Relaxed surfaces of GeAs4 (R-3m)

Miller indices refer to the conventional cell with roughly a = 3.7 Å, c = 25.3 Å. A slab's termination, or an adsorbate's site, needn't be the most stable one. Unless it was free, the lattice is the bulk crystal's, which may come from another functional.

A (0001) slab (8 As and 2 Ge atoms), relaxed in r2SCAN+rVV10 with the first 4 atoms held:
10
Lattice="3.798 0 0 -1.899 3.2892 0 0 0 27.9342" pbc="T T F"
As 0 0 11.582
As 1.899 1.096 13.216
As 0 2.193 14.719
As 0 0 16.352
As 0 0 6.823
As 1.899 1.096 8.138
Ge 0 2.193 10.237
Ge 1.899 1.096 17.697
As 0 2.193 19.796
As 0 0 21.112
